Relaxed crystal structures

Y2NbO5 (R-3m), relaxed in r2SCAN:
{"group": "R-3m", "cell": {"a": 3.627, "c": 25.867}, "sites": [["Y", "6c", 0, 0, 0.2234], ["Nb", "3a", 0, 0, 0], ["O", "3b", 0, 0, 0.5], ["O", "6c", 0, 0, 0.0852], ["O", "6c", 0, 0, 0.31]]}

Y2NbO5 (Pnma), relaxed in r2SCAN:
{"group": "Pnma", "cell": {"a": 10.523, "b": 3.713, "c": 11.433}, "sites": [["Y", "4c", 0.1312, 0.25, 0.2327], ["Y", "4c", 0.1318, 0.25, 0.5612], ["Nb", "4c", 0.1546, 0.25, 0.8935], ["O", "4c", 0.5, 0.25, 0.1043], ["O", "4c", 0.2325, 0.25, 0.0552], ["O", "4c", 0.2431, 0.25, 0.7382], ["O", "4c", 0.4864, 0.25, 0.6576], ["O", "4c", 0.2658, 0.25, 0.3943]]}

Y2NbO5 (C2/m), relaxed in r2SCAN:
{"group": "I2/m", "cell": {"a": 8.322, "b": 5.887, "c": 8.876, "beta": 93.14}, "sites": [["Y", "4i", 0.8272, 0, 0.3738], ["Y", "4i", 0.0781, 0.5, 0.326], ["Nb", "4g", 0, 0.2222, 0], ["O", "8j", 0.8987, 0.2618, 0.1941], ["O", "4i", 0.169, 0, 0.0895], ["O", "4i", 0.1574, 0.5, 0.0769], ["O", "4h", 0, 0.2491, 0.5]]}

Y2NbO5 (P212121), relaxed in r2SCAN:
{"group": "P2_12_12_1", "cell": {"a": 3.685, "b": 7.506, "c": 15.558}, "sites": [["Y", "4a", 0.0028, 0.1117, 0.265], ["Y", "4a", 0.006, 0.1592, 0.9096], ["Nb", "4a", 0.0384, 0.6247, 0.9257], ["O", "4a", 0.0013, 0.9525, 0.6689], ["O", "4a", 0.0023, 0.3578, 0.651], ["O", "4a", 0.0031, 0.3434, 0.18], ["O", "4a", 0.0156, 0.3958, 0.0022], ["O", "4a", 0.0259, 0.8277, 0.0394]]}

Y2NbO5 (P-1), relaxed in r2SCAN:
{"group": "P-1", "cell": {"a": 6.657, "b": 7.016, "c": 5.191, "alpha": 83.18, "beta": 64.9, "gamma": 97.28}, "sites": [["Y", "2i", 0.2022, 0.4207, 0.2114], ["Y", "2i", 0.5006, 0.2405, 0.5599], ["Nb", "2i", 0.8979, 0.0529, 0.8292], ["O", "2i", 0.8813, 0.7754, 1.0593], ["O", "2i", 0.1948, 0.1151, 0.4279], ["O", "2i", 0.6482, 1.0758, 0.1678], ["O", "2i", 0.8377, 0.3078, 0.5952], ["O", "2i", 0.4785, 0.5196, 0.7585]]}

Y2NbO5 (P-1), relaxed in r2SCAN:
{"group": "P-1", "cell": {"a": 5.973, "b": 8.328, "c": 5.878, "alpha": 102.82, "beta": 104.45, "gamma": 103.62}, "sites": [["Y", "1b", 0, 0, 0.5], ["Y", "1c", 0, 0.5, 0], ["Y", "2i", 0.401, 0.408, 0.6996], ["Nb", "2i", 0.1685, 0.1559, 0.0996], ["O", "2i", 0.15, 0.9321, 0.8482], ["O", "2i", 0.3267, 0.1397, 0.4125], ["O", "2i", 0.0789, 0.2484, 0.8041], ["O", "2i", 0.6396, 0.384, 0.0346], ["O", "2i", 0.2415, 0.427, 0.3059]]}

Y2NbO5 (P-1), relaxed in r2SCAN:
{"group": "P-1", "cell": {"a": 7.274, "b": 8.317, "c": 11.144, "alpha": 103.87, "beta": 90.37, "gamma": 103.01}, "sites": [["Y", "2i", 0.0649, 0.3176, 0.0495], ["Y", "2i", 0.0872, 0.353, 0.3828], ["Y", "2i", 0.1156, 0.3659, 0.7445], ["Y", "2i", 0.237, 0.9956, 0.1938], ["Y", "2i", 0.2471, 0.0129, 0.8209], ["Y", "2i", 0.4198, 0.6632, 0.6184], ["Nb", "2i", 0.3203, 0.0068, 0.5073], ["Nb", "2i", 0.3901, 0.694, 0.2991], ["Nb", "2i", 0.4075, 0.7131, 0.9371], ["O", "2i", 0.0419, 0.1666, 0.1945], ["O", "2i", 0.041, 0.1771, 0.8499], ["O", "2i", 0.1302, 0.4838, 0.5891], ["O", "2i", 0.1513, 0.5164, 0.2296], ["O", "2i", 0.1736, 0.5373, 0.9462], ["O", "2i", 0.1968, 0.8268, 0.353], ["O", "2i", 0.2059, 0.8427, 0.611], ["O", "2i", 0.2394, 0.8719, 0.9806], ["O", "2i", 0.2836, 0.1712, 0.3993], ["O", "2i", 0.3223, 0.1921, 0.6626], ["O", "2i", 0.3356, 0.229, 0.0134], ["O", "2i", 0.3931, 0.5468, 0.4126], ["O", "2i", 0.4234, 0.5315, 0.7895], ["O", "2i", 0.4172, 0.773, 0.1485], ["O", "2i", 0.4631, 0.8501, 0.8092]]}
